Relaxed structures: P-3m1 Pr2O2S(0001) on Fd-3m Ge(111)

1 cell of Pr2O2S(0001) on 1 of Ge(111), with [2-1-10] along [10-1]; the film is strained by +0.1% and +0.1% in the plane and +0.0% along its normal. The learned potential PET-MAD placed the film on the substrate, for up to three pairs of terminations. DFT then relaxed up to 6 Å on each side of the interface, with the rest of the substrate held and the rest of the film rigid, and the same atoms of each slab alone.

The strained slab of P-3m1 Pr2O2S(0001) alone (6 O, 6 Pr and 3 S atoms), relaxed in r2SCAN+rVV10:
15
Lattice="4.0008 0 0 -2.0004 3.4648 0 0 0 33.6" pbc="T T F"
O 1.993 3.459 7.403
Pr 1.993 1.149 7.997
S -0.007 2.304 9.931
Pr 1.993 3.459 11.855
O 1.993 1.149 12.481
O 1.993 3.459 14.255
Pr 1.993 1.149 14.877
S -0.007 2.304 16.8
Pr 1.993 3.459 18.722
O 1.993 1.149 19.345
O 1.993 3.459 21.119
Pr 1.987 1.147 21.769
S -0.012 2.305 23.736
Pr 1.987 3.457 25.718
O 1.988 1.146 26.301
